Relaxed structures: Ia-3 Dy2O3(110) on Cmc21 Rb2S3(100)

2 cells of Dy2O3(110) on 2 of Rb2S3(100), with [001] along [010]; the film is strained by +2.2% and −1.9% in the plane and +0.1% along its normal. The learned potential PET-MAD placed the film on the substrate, for up to three pairs of terminations. DFT then relaxed up to 6 Å on each side of the interface, with the rest of the substrate held and the rest of the film rigid, and the same atoms of each slab alone.

The interface (80 Dy, 120 O, 40 Rb and 60 S atoms), relaxed in r2SCAN+rVV10:
300
Lattice="0 10.3684 0 -15.2767 0 0 0 0 50.4" pbc="T T F"
S -8.808 3.045 6.677
S -1.169 3.045 6.677
S -12.625 7.331 6.675
S -4.986 7.331 6.675
Rb -13.49 4.271 7.986
Rb -5.852 4.271 7.986
Rb -9.668 6.092 7.989
Rb -2.029 6.092 7.989
S -9.975 2.86 8.368
S -2.337 2.86 8.368
S -13.804 7.5 8.362
S -6.166 7.5 8.362
Rb -15.235 0.663 8.508
Rb -7.597 0.663 8.508
Rb -11.425 9.7 8.515
Rb -3.786 9.7 8.515
S -8.836 3.512 10.001
S -1.197 3.512 10.001
S -12.666 6.855 9.997
S -5.028 6.855 9.997
S -12.69 1.789 10.329
S -5.052 1.789 10.329
S -8.875 8.586 10.326
S -1.237 8.586 10.326
Rb -9.77 1.085 12.024
Rb -2.132 1.085 12.024
S -13.875 2.134 12.024
S -6.236 2.134 12.024
Rb -11.477 4.443 12.024
Rb -3.839 4.443 12.024
Rb -7.658 5.926 12.024
Rb -0.02 5.926 12.024
S -10.056 8.234 12.024
S -2.417 8.234 12.024
Rb -13.589 9.284 12.024
Rb -5.951 9.284 12.024
S -12.71 1.681 13.694
S -5.072 1.681 13.694
S -8.891 8.688 13.694
S -1.253 8.688 13.694
S -8.891 3.503 14.086
S -1.253 3.503 14.086
S -12.71 6.865 14.086
S -5.072 6.865 14.086
Rb -7.658 0.741 15.756
Rb -0.02 0.741 15.756
S -10.056 3.05 15.756
S -2.417 3.05 15.756
Rb -13.589 4.1 15.756
Rb -5.951 4.1 15.756
Rb -9.77 6.269 15.756
Rb -2.132 6.269 15.756
S -13.875 7.318 15.756
S -6.236 7.318 15.756
Rb -11.477 9.627 15.756
Rb -3.839 9.627 15.756
S -8.891 3.503 17.425
S -1.253 3.503 17.425
S -12.71 6.865 17.425
S -5.072 6.865 17.425
S -12.71 1.681 17.817
S -5.072 1.681 17.817
S -8.891 8.688 17.817
S -1.253 8.688 17.817
Rb -3.914 4.516 19.288
Rb -11.418 4.464 19.433
Rb -7.728 5.828 19.406
Rb -0.017 6.12 19.382
S -10.162 8.118 19.386
S -13.831 2.137 19.521
S -6.183 2.131 19.532
S -2.405 8.316 19.534
Rb -9.744 1.013 19.555
Rb -1.976 1.211 19.644
Rb -5.707 9.187 19.557
Rb -13.54 9.288 19.574
S -12.6 1.639 21.145
S -4.836 1.99 21.135
S -9.023 8.259 21.129
S -1.247 8.752 21.228
S -1.392 4.115 21.25
S -5.291 6.434 21.53
S -8.91 3.53 21.563
S -12.895 7.407 22.227
Rb -7.175 0.215 22.303
Rb -13.63 4.248 22.629
S -2.299 3.302 22.896
S -10.024 2.447 22.951
S -6.382 7.304 23.048
Rb -2.444 6.447 23.45
Rb -6.093 4.01 23.571
Rb -10.928 9.626 23.723
Rb -14.503 10.293 23.673
Rb -2.904 0.371 23.875
S -5.113 8.695 23.916
Rb -9.384 5.558 24.146
S -13.815 7.046 24.065
S -0.744 2.776 24.189
S -8.688 1.807 24.42
S -12.4 5.938 25.201
O -7.128 4.428 26.423
O -14.78 9.622 26.362
O -3.067 9.784 26.496
Dy -12.386 3.283 26.613
O -10.544 4.607 26.559
Dy -4.76 8.295 26.633
O -10.932 9.05 26.582
O -3.343 3.799 26.729
O -14.408 2.351 26.831
O -6.869 7.528 26.843
Dy -8.879 3.073 26.895
Dy -1.237 3.234 26.862
Dy -13.049 8.257 26.941
Dy -1.247 8.351 26.892
Dy -8.855 8.487 26.941
O -3.122 6.981 27.001
O -7.128 1.702 27.082
Dy -5.418 3.183 27.101
O -14.897 6.954 27.144
O -10.877 1.896 27.152
Dy -14.814 0.612 28.179
Dy -7.236 5.791 28.224
Dy -10.9 0.207 28.51
O -1.522 1.821 28.465
O -12.731 4.201 28.477
O -1.05 4.657 28.465
Dy -3.19 5.371 28.513
O -9.191 7.074 28.492
O -5.116 9.359 28.48
O -8.709 9.889 28.492
Dy -3.166 0.264 28.565
Dy -10.783 5.464 28.587
O -5.343 4.641 28.728
O -12.423 6.988 28.708
O -1.182 9.389 28.749
O -12.978 9.768 28.651
O -4.77 1.8 28.753
O -8.798 4.224 28.796
Dy -6.703 0.573 28.865
Dy -14.366 5.766 28.85
O -3.267 6.97 30.128
O -14.463 1.657 30.211
O -10.908 1.776 30.152
Dy -0.996 3.141 30.25
O -6.843 6.864 30.226
Dy -8.648 8.356 30.288
O -7.138 2.161 30.405
O -14.787 7.343 30.408
Dy -12.71 3.13 30.469
Dy -5.083 3.156 30.501
O -3.031 4.131 30.543
Dy -12.738 8.342 30.462
Dy -5.076 8.317 30.476
O -10.689 9.315 30.541
Dy -9.163 3.136 30.703
O -10.961 4.61 30.692
Dy -1.52 8.32 30.699
O -3.316 9.799 30.681
O -14.55 4.466 30.788
O -6.909 9.656 30.801
Dy -11.066 0.553 32.101
Dy -3.428 5.737 32.101
O -4.852 1.646 32.186
O -1.339 2.129 32.189
O -12.491 6.83 32.186
O -8.977 7.313 32.189
Dy -14.634 0.877 32.337
Dy -6.997 0.896 32.336
O -5.401 4.483 32.269
Dy -14.635 6.08 32.336
Dy -6.995 6.061 32.337
O -13.04 9.667 32.269
O -8.59 4.481 32.406
O -0.951 9.665 32.406
O -9.136 1.643 32.487
O -12.65 2.129 32.483
O -1.497 6.827 32.487
O -5.012 7.313 32.483
Dy -2.925 0.55 32.572
Dy -10.563 5.734 32.572
O -14.725 4.484 33.896
O -7.087 9.668 33.896
Dy -4.838 3.13 33.977
O -3.023 4.609 33.984
Dy -12.476 8.314 33.977
O -10.661 9.793 33.984
O -10.957 4.13 34.122
O -3.318 9.314 34.122
Dy -8.905 3.14 34.208
Dy -1.266 3.143 34.207
Dy -8.904 8.327 34.207
Dy -1.267 8.325 34.208
O -6.851 2.154 34.296
O -14.489 7.338 34.296
O -14.786 1.676 34.431
Dy -12.972 3.154 34.439
O -7.148 6.86 34.431
Dy -5.333 8.338 34.439
O -3.081 1.8 34.519
O -10.719 6.984 34.519
Dy -7.245 0.549 35.843
Dy -14.883 5.733 35.843
O -5.159 4.156 35.933
O -8.674 4.641 35.929
O -12.798 9.34 35.933
O -1.036 9.825 35.929
O -9.221 1.8 36.01
O -1.583 6.985 36.01
Dy -10.813 0.222 36.079
Dy -3.174 0.205 36.08
O -12.408 1.801 36.149
Dy -10.813 5.389 36.08
Dy -3.175 5.406 36.079
O -4.769 6.986 36.149
O -1.193 4.153 36.227
O -12.955 4.641 36.229
O -8.832 9.337 36.227
O -5.317 9.825 36.229
Dy -14.383 0.549 36.315
Dy -6.745 5.734 36.315
O -3.27 1.798 37.639
O -10.908 6.983 37.639
O -6.842 1.675 37.727
Dy -8.659 3.151 37.719
O -14.48 6.859 37.727
Dy -1.021 8.335 37.719
O -14.775 2.156 37.864
O -7.137 7.341 37.864
Dy -12.724 3.145 37.951
Dy -5.087 3.142 37.95
O -10.67 4.13 38.039
Dy -12.726 8.326 37.95
Dy -5.085 8.329 37.951
O -3.032 9.315 38.039
Dy -1.515 3.132 38.182
O -3.331 4.608 38.174
Dy -9.153 8.316 38.182
O -10.97 9.792 38.174
O -6.903 4.486 38.261
O -14.541 9.67 38.261
Dy -3.427 0.568 39.595
Dy -11.066 5.752 39.595
O -12.489 1.627 39.662
O -8.99 2.12 39.678
O -4.851 6.812 39.662
O -1.352 7.304 39.678
Dy -14.654 0.892 39.819
Dy -6.989 0.879 39.807
O -13.046 4.484 39.756
Dy -14.627 6.064 39.807
Dy -7.016 6.077 39.819
O -5.408 9.668 39.756
O -0.951 4.492 39.884
O -8.589 9.676 39.884
Dy -10.547 0.542 40.023
O -1.497 1.657 39.963
O -5.008 2.168 39.997
Dy -2.909 5.727 40.023
O -9.135 6.841 39.963
O -12.646 7.352 39.997
O -7.143 4.475 41.413
O -10.668 4.564 41.434
O -14.781 9.659 41.413
O -3.03 9.749 41.434
Dy -12.498 3.095 41.472
Dy -4.86 8.279 41.472
O -3.296 4.133 41.644
O -10.934 9.317 41.644
O -14.49 2.135 41.762
Dy -8.911 3.103 41.754
Dy -1.22 3.141 41.78
O -6.852 7.319 41.762
Dy -8.858 8.325 41.78
Dy -1.273 8.287 41.754
O -7.127 1.637 41.917
O -14.765 6.821 41.917
O -10.739 1.767 42.042
Dy -5.323 3.157 42.031
O -3.101 6.951 42.042
Dy -12.961 8.342 42.031
Dy -14.981 0.466 43.27
O -1.6 1.673 43.297
Dy -7.342 5.65 43.27
O -9.238 6.857 43.297
Dy -10.817 0.164 43.419
O -12.794 4.132 43.387
O -1.048 4.766 43.447
Dy -3.179 5.348 43.419
O -5.155 9.317 43.387
O -8.687 9.951 43.447
Dy -3.151 0.193 43.452
Dy -10.789 5.377 43.452
Dy -6.629 0.426 43.63
O -4.841 1.707 43.584
O -5.282 4.898 43.615
Dy -14.268 5.61 43.63
O -12.479 6.892 43.584
O -12.921 10.082 43.615
O -8.91 4.117 43.699
O -1.271 9.301 43.699

The strained slab of Ia-3 Dy2O3(110) alone (80 Dy and 120 O atoms), relaxed in r2SCAN+rVV10:
200
Lattice="0 10.3684 0 -15.2767 0 0 0 0 30.24" pbc="T T F"
O -7.121 4.46 6.514
O -14.759 9.644 6.514
O -10.704 4.602 6.575
O -3.065 9.786 6.575
Dy -12.352 3.167 6.705
Dy -4.713 8.351 6.705
O -14.463 2.392 6.844
O -3.321 3.827 6.784
O -6.825 7.576 6.844
O -10.959 9.011 6.784
Dy -8.869 3.202 6.879
Dy -1.253 3.234 6.931
Dy -8.892 8.418 6.931
Dy -1.23 8.386 6.879
O -7.188 1.737 7.072
O -10.778 1.854 7.143
Dy -5.422 3.201 7.061
O -14.826 6.921 7.072
O -3.14 7.038 7.143
Dy -13.06 8.385 7.061
Dy -14.84 0.636 8.243
Dy -7.202 5.82 8.243
O -1.536 1.854 8.518
O -12.752 4.175 8.519
O -1.049 4.65 8.487
O -9.174 7.038 8.518
O -5.113 9.359 8.519
O -8.687 9.834 8.487
Dy -10.846 0.189 8.56
Dy -3.169 0.279 8.607
Dy -3.207 5.373 8.561
Dy -10.808 5.463 8.607
O -4.797 1.808 8.746
O -5.339 4.634 8.749
O -12.435 6.992 8.747
O -12.978 9.818 8.749
O -8.824 4.212 8.78
O -1.186 9.396 8.78
Dy -6.731 0.595 8.861
Dy -14.369 5.779 8.861
O -10.909 1.792 10.189
O -3.271 6.976 10.189
O -14.472 1.686 10.267
Dy -0.996 3.164 10.307
O -6.834 6.87 10.267
Dy -8.634 8.348 10.307
O -7.149 2.165 10.427
O -14.787 7.35 10.427
Dy -12.714 3.146 10.524
Dy -5.091 3.157 10.517
Dy -12.73 8.342 10.517
Dy -5.075 8.331 10.524
O -3.035 4.133 10.581
O -10.674 9.318 10.581
Dy -9.164 3.143 10.729
O -10.957 4.625 10.72
Dy -1.526 8.327 10.729
O -3.319 9.809 10.72
O -14.552 4.489 10.818
O -6.913 9.674 10.818
Dy -11.067 0.559 12.138
Dy -3.429 5.744 12.138
O -4.853 1.652 12.223
O -1.34 2.135 12.226
O -12.492 6.837 12.223
O -8.978 7.319 12.226
O -5.402 4.489 12.306
O -13.041 9.674 12.306
Dy -14.635 0.884 12.375
Dy -6.998 0.903 12.373
O -8.591 4.487 12.443
Dy -14.636 6.087 12.373
Dy -6.997 6.068 12.375
O -0.952 9.671 12.443
O -9.136 1.649 12.524
O -12.651 2.135 12.521
O -1.498 6.833 12.524
O -5.013 7.319 12.521
Dy -2.926 0.556 12.609
Dy -10.565 5.74 12.609
O -14.726 4.491 13.933
O -7.088 9.675 13.933
Dy -4.839 3.136 14.014
O -3.024 4.615 14.021
Dy -12.477 8.321 14.014
O -10.662 9.799 14.021
Dy -8.907 3.147 14.245
Dy -1.267 3.149 14.245
O -10.958 4.137 14.159
Dy -8.905 8.333 14.245
Dy -1.268 8.331 14.245
O -3.319 9.321 14.159
O -6.852 2.16 14.333
O -14.49 7.344 14.333
O -14.787 1.682 14.468
Dy -12.973 3.161 14.476
O -7.149 6.866 14.468
Dy -5.334 8.345 14.476
O -3.082 1.806 14.556
O -10.72 6.99 14.556
Dy -7.246 0.555 15.88
Dy -14.884 5.74 15.88
O -9.222 1.807 16.047
O -5.16 4.163 15.97
O -8.675 4.647 15.966
O -1.584 6.991 16.047
O -12.799 9.347 15.97
O -1.037 9.831 15.966
Dy -10.815 0.228 16.116
Dy -3.175 0.212 16.117
Dy -10.813 5.396 16.117
Dy -3.176 5.412 16.116
O -12.409 1.808 16.186
O -4.77 6.992 16.186
O -1.194 4.16 16.264
O -12.956 4.647 16.266
O -8.833 9.344 16.264
O -5.318 9.831 16.266
Dy -14.384 0.556 16.352
Dy -6.746 5.74 16.352
O -3.271 1.805 17.676
O -10.909 6.989 17.676
O -6.843 1.682 17.764
Dy -8.66 3.157 17.756
O -14.481 6.866 17.764
Dy -1.022 8.342 17.756
O -14.776 2.163 17.901
O -7.138 7.347 17.901
Dy -5.088 3.148 17.987
Dy -12.725 3.151 17.988
Dy -12.726 8.332 17.987
Dy -5.086 8.335 17.988
O -10.671 4.137 18.076
O -3.033 9.321 18.076
Dy -1.516 3.139 18.219
O -3.332 4.614 18.211
Dy -9.154 8.323 18.219
O -10.971 9.799 18.211
O -6.904 4.492 18.298
O -14.542 9.676 18.298
Dy -3.428 0.575 19.632
Dy -11.066 5.759 19.632
O -12.49 1.634 19.699
O -8.991 2.127 19.715
O -4.852 6.818 19.699
O -1.353 7.311 19.715
Dy -6.989 0.886 19.844
O -13.047 4.491 19.793
Dy -14.628 6.07 19.844
O -5.409 9.675 19.793
Dy -14.655 0.899 19.857
O -0.952 4.498 19.921
Dy -7.017 6.083 19.857
O -8.59 9.682 19.921
O -1.498 1.663 20
O -5.009 2.174 20.034
O -9.136 6.848 20
O -12.647 7.359 20.034
Dy -10.548 0.549 20.06
Dy -2.91 5.733 20.06
Dy -12.499 3.102 21.509
O -7.144 4.481 21.45
O -10.669 4.571 21.471
Dy -4.861 8.286 21.509
O -14.782 9.665 21.45
O -3.031 9.755 21.471
O -3.297 4.14 21.681
O -10.935 9.324 21.681
O -14.491 2.141 21.799
Dy -8.912 3.11 21.792
Dy -1.221 3.147 21.817
O -6.853 7.325 21.799
Dy -8.859 8.331 21.817
Dy -1.274 8.294 21.792
O -7.128 1.643 21.954
O -14.766 6.827 21.954
O -10.74 1.773 22.08
Dy -5.324 3.164 22.069
O -3.102 6.957 22.08
Dy -12.962 8.348 22.069
Dy -14.982 0.472 23.307
O -1.601 1.679 23.335
Dy -7.343 5.657 23.307
O -9.239 6.864 23.335
O -12.795 4.139 23.424
O -5.156 9.323 23.424
Dy -10.818 0.17 23.456
Dy -3.152 0.199 23.489
O -1.049 4.773 23.485
Dy -10.79 5.383 23.489
Dy -3.18 5.355 23.456
O -8.688 9.957 23.485
O -4.842 1.714 23.621
O -12.48 6.898 23.621
Dy -6.63 0.432 23.667
O -8.911 4.123 23.736
O -5.283 4.904 23.652
Dy -14.269 5.616 23.667
O -1.272 9.307 23.736
O -12.921 10.088 23.652

The interface (80 Dy, 120 O, 40 Rb and 60 S atoms), relaxed in r2SCAN+rVV10:
300
Lattice="0 10.3684 0 -15.2767 0 0 0 0 50.4" pbc="T T F"
S -8.808 3.045 6.525
S -1.169 3.045 6.525
S -12.625 7.331 6.523
S -4.986 7.331 6.523
Rb -13.49 4.271 7.834
Rb -5.852 4.271 7.834
Rb -9.668 6.092 7.837
Rb -2.029 6.092 7.837
S -9.975 2.86 8.216
S -2.337 2.86 8.216
S -13.804 7.5 8.21
S -6.166 7.5 8.21
Rb -15.235 0.663 8.356
Rb -7.597 0.663 8.356
Rb -11.425 9.7 8.363
Rb -3.786 9.7 8.363
S -8.836 3.512 9.848
S -1.197 3.512 9.848
S -12.666 6.855 9.845
S -5.028 6.855 9.845
S -12.69 1.789 10.177
S -5.052 1.789 10.177
S -8.875 8.586 10.174
S -1.237 8.586 10.174
Rb -9.77 1.085 11.872
Rb -2.132 1.085 11.872
S -13.875 2.134 11.872
S -6.236 2.134 11.872
Rb -11.477 4.443 11.872
Rb -3.839 4.443 11.872
Rb -7.658 5.926 11.872
Rb -0.02 5.926 11.872
S -10.056 8.234 11.872
S -2.417 8.234 11.872
Rb -13.589 9.284 11.872
Rb -5.951 9.284 11.872
S -12.71 1.681 13.542
S -5.072 1.681 13.542
S -8.891 8.688 13.542
S -1.253 8.688 13.542
S -8.891 3.503 13.933
S -1.253 3.503 13.933
S -12.71 6.865 13.933
S -5.072 6.865 13.933
Rb -7.658 0.741 15.603
Rb -0.02 0.741 15.603
S -10.056 3.05 15.603
S -2.417 3.05 15.603
Rb -13.589 4.1 15.603
Rb -5.951 4.1 15.603
Rb -9.77 6.269 15.603
Rb -2.132 6.269 15.603
S -13.875 7.318 15.603
S -6.236 7.318 15.603
Rb -11.477 9.627 15.603
Rb -3.839 9.627 15.603
S -8.891 3.503 17.273
S -1.253 3.503 17.273
S -12.71 6.865 17.273
S -5.072 6.865 17.273
S -12.71 1.681 17.665
S -5.072 1.681 17.665
S -8.891 8.688 17.665
S -1.253 8.688 17.665
Rb -7.68 5.933 19.124
Rb -2.149 1.034 19.246
Rb -3.838 4.425 19.245
Rb -11.542 4.491 19.266
Rb -0.057 5.92 19.269
S -2.414 8.195 19.328
S -13.824 2.15 19.378
S -6.175 2.129 19.393
S -9.979 8.291 19.415
Rb -5.942 9.312 19.351
Rb -9.649 1.177 19.45
Rb -13.341 9.225 19.537
S -4.975 1.647 21.034
S -12.512 1.933 20.999
S -5.211 6.706 21.03
S -1.223 8.644 21.002
S -8.81 8.884 21.045
S -1.32 3.501 21.121
S -12.988 6.4 21.565
S -8.755 2.876 22.247
Rb -9.645 6.192 22.501
Rb -15.021 0.737 22.571
S -5.931 7.428 22.829
S -2.198 2.903 22.89
S -13.266 7.997 22.856
Rb -5.761 4.15 23.059
Rb -3.59 9.757 23.065
Rb -1.325 6.162 23.269
Rb -10.892 0.461 23.512
S -9.645 3.47 24.046
Rb -7.277 0.112 24.216
S -4.439 6.851 24.174
S -0.652 3.258 24.262
S -11.78 7.862 24.325
Rb -12.986 4.755 24.577
S -8.317 4.65 25.156
O -10.732 0.851 26.519
O -6.81 8.854 26.512
O -7.1 1.54 26.561
O -14.806 6.753 26.642
Dy -8.557 7.441 26.646
Dy -0.861 2.288 26.748
O -3.083 6.078 26.655
O -14.263 3.584 26.816
Dy -5.032 7.325 26.819
O -14.604 0.807 26.925
O -2.936 1.466 26.898
Dy -12.642 2.032 26.936
Dy -5.022 2.12 26.946
Dy -12.708 7.364 26.927
Dy -9.163 2.513 26.956
O -11.151 3.595 27.008
O -10.611 6.715 27.04
O -3.475 8.805 27.033
O -7.006 6.137 27.062
Dy -1.554 7.59 27.104
Dy -7.204 10.239 28.223
O -4.964 3.708 28.305
Dy -14.825 5.069 28.31
O -12.588 8.923 28.324
O -1.355 3.585 28.425
O -8.954 8.737 28.364
Dy -10.705 10.205 28.536
O -8.722 4.073 28.563
Dy -10.762 5.063 28.558
Dy -3.134 5.052 28.585
O -1.073 9.264 28.578
Dy -3.093 10.245 28.569
O -5.186 0.894 28.675
O -12.841 6.08 28.719
O -8.948 1.23 28.822
O -12.474 1.28 28.918
Dy -6.712 5.037 28.899
O -1.349 6.415 28.925
O -4.871 6.486 28.901
Dy -14.345 10.199 28.885
Dy -4.767 2.47 30.307
O -14.505 4.072 30.329
Dy -12.383 7.657 30.297
O -6.857 9.271 30.286
O -2.816 1.232 30.445
O -10.995 3.564 30.362
O -3.35 8.763 30.358
Dy -8.875 2.805 30.476
Dy -1.214 2.806 30.514
O -10.445 6.417 30.45
Dy -8.836 7.99 30.492
Dy -1.228 8.009 30.516
O -14.903 1.223 30.56
O -3.216 4.039 30.65
O -7.261 6.412 30.585
O -10.81 9.249 30.609
Dy -12.925 2.49 30.739
O -6.719 3.54 30.67
Dy -5.286 7.67 30.724
O -14.347 8.731 30.671
O -8.762 1.22 32.051
O -5.187 1.345 32.139
Dy -11.01 5.05 32.132
O -1.123 6.405 32.051
O -12.825 6.529 32.139
Dy -3.372 10.235 32.132
O -12.53 0.866 32.277
O -4.891 6.051 32.277
Dy -14.582 5.063 32.363
Dy -6.942 5.061 32.363
Dy -14.581 10.245 32.363
Dy -6.944 10.247 32.363
O -8.998 4.074 32.451
O -1.359 9.258 32.451
O -1.062 3.596 32.586
Dy -2.877 5.075 32.594
O -8.7 8.78 32.586
Dy -10.515 10.259 32.594
O -12.768 3.72 32.674
O -5.129 8.904 32.674
Dy -8.603 2.469 33.998
Dy -0.965 7.654 33.998
O -3.05 0.892 34.088
O -14.812 1.377 34.084
O -10.689 6.077 34.088
O -7.174 6.561 34.084
Dy -12.674 2.126 34.235
Dy -5.035 2.142 34.234
O -6.627 3.721 34.165
Dy -12.673 7.326 34.234
Dy -5.036 7.31 34.235
O -14.265 8.905 34.165
O -3.44 3.722 34.304
O -11.079 8.906 34.304
O -7.016 0.889 34.382
O -10.531 1.377 34.384
O -14.655 6.073 34.382
O -2.893 6.561 34.384
Dy -1.465 2.47 34.47
Dy -9.104 7.654 34.47
O -12.579 3.719 35.794
O -4.94 8.903 35.794
O -9.006 3.596 35.882
Dy -7.189 5.071 35.874
O -1.368 8.78 35.882
Dy -14.827 10.255 35.874
O -1.073 4.077 36.019
O -8.711 9.261 36.019
Dy -10.761 5.062 36.105
Dy -3.124 5.065 36.106
Dy -10.763 10.249 36.106
Dy -3.123 10.246 36.105
O -12.817 0.867 36.194
O -5.178 6.051 36.194
O -4.878 1.344 36.33
Dy -14.333 5.053 36.337
O -12.517 6.529 36.33
Dy -6.695 10.237 36.337
O -1.307 1.222 36.416
O -8.945 6.406 36.416
Dy -12.421 2.473 37.742
Dy -4.782 7.658 37.742
O -3.357 3.566 37.827
O -6.871 4.049 37.829
O -10.996 8.751 37.827
O -14.509 9.233 37.829
O -10.447 1.219 37.909
O -2.808 6.403 37.909
O -7.258 1.217 38.047
Dy -8.852 2.797 37.978
Dy -1.213 2.816 37.976
O -14.897 6.401 38.047
Dy -8.851 8.001 37.976
Dy -1.214 7.982 37.978
O -14.351 3.563 38.127
O -10.836 4.049 38.124
O -6.713 8.747 38.127
O -3.198 9.233 38.124
Dy -5.285 2.47 38.212
Dy -12.923 7.654 38.212
O -1.134 1.221 39.533
O -8.772 6.405 39.533
O -12.814 1.357 39.631
Dy -3.379 5.058 39.631
O -5.176 6.541 39.631
Dy -11.017 10.242 39.631
O -4.893 0.855 39.776
Dy -14.587 5.07 39.843
Dy -6.933 5.064 39.834
O -12.531 6.04 39.776
Dy -14.572 10.248 39.834
Dy -6.949 10.254 39.843
O -1.365 4.085 39.919
O -9.003 9.269 39.919
O -8.695 3.598 40.094
Dy -10.498 5.078 40.051
O -1.057 8.782 40.094
Dy -2.86 10.262 40.051
O -5.134 3.701 40.17
O -12.772 8.885 40.17
Dy -0.959 2.511 41.504
Dy -8.598 7.695 41.504
O -10.684 0.932 41.581
O -7.194 1.369 41.612
O -14.291 3.722 41.614
O -3.045 6.116 41.581
O -14.832 6.553 41.612
O -6.653 8.906 41.614
O -14.621 0.898 41.838
Dy -5.065 2.108 41.808
Dy -12.663 2.192 41.757
O -11.03 3.763 41.848
O -6.983 6.082 41.838
Dy -12.704 7.292 41.808
Dy -5.025 7.377 41.757
O -3.392 8.947 41.848
O -2.904 1.385 41.869
O -10.542 6.569 41.869
Dy -9.057 2.55 42.121
Dy -1.418 7.734 42.121
O -1.397 3.647 43.3
O -4.981 3.749 43.253
Dy -14.915 5.11 43.316
O -9.036 8.831 43.3
O -12.619 8.933 43.253
Dy -7.276 10.294 43.316
Dy -10.745 5.15 43.444
Dy -3.107 10.335 43.444
Dy -3.087 5.11 43.496
Dy -10.725 10.294 43.496
O -5.17 0.553 43.597
O -8.685 4.311 43.551
O -12.809 5.737 43.597
O -1.046 9.496 43.551
Dy -6.568 5.071 43.662
Dy -14.207 10.255 43.662
O -8.972 1.189 43.846
O -12.571 1.326 43.789
O -1.333 6.374 43.846
O -4.933 6.51 43.789
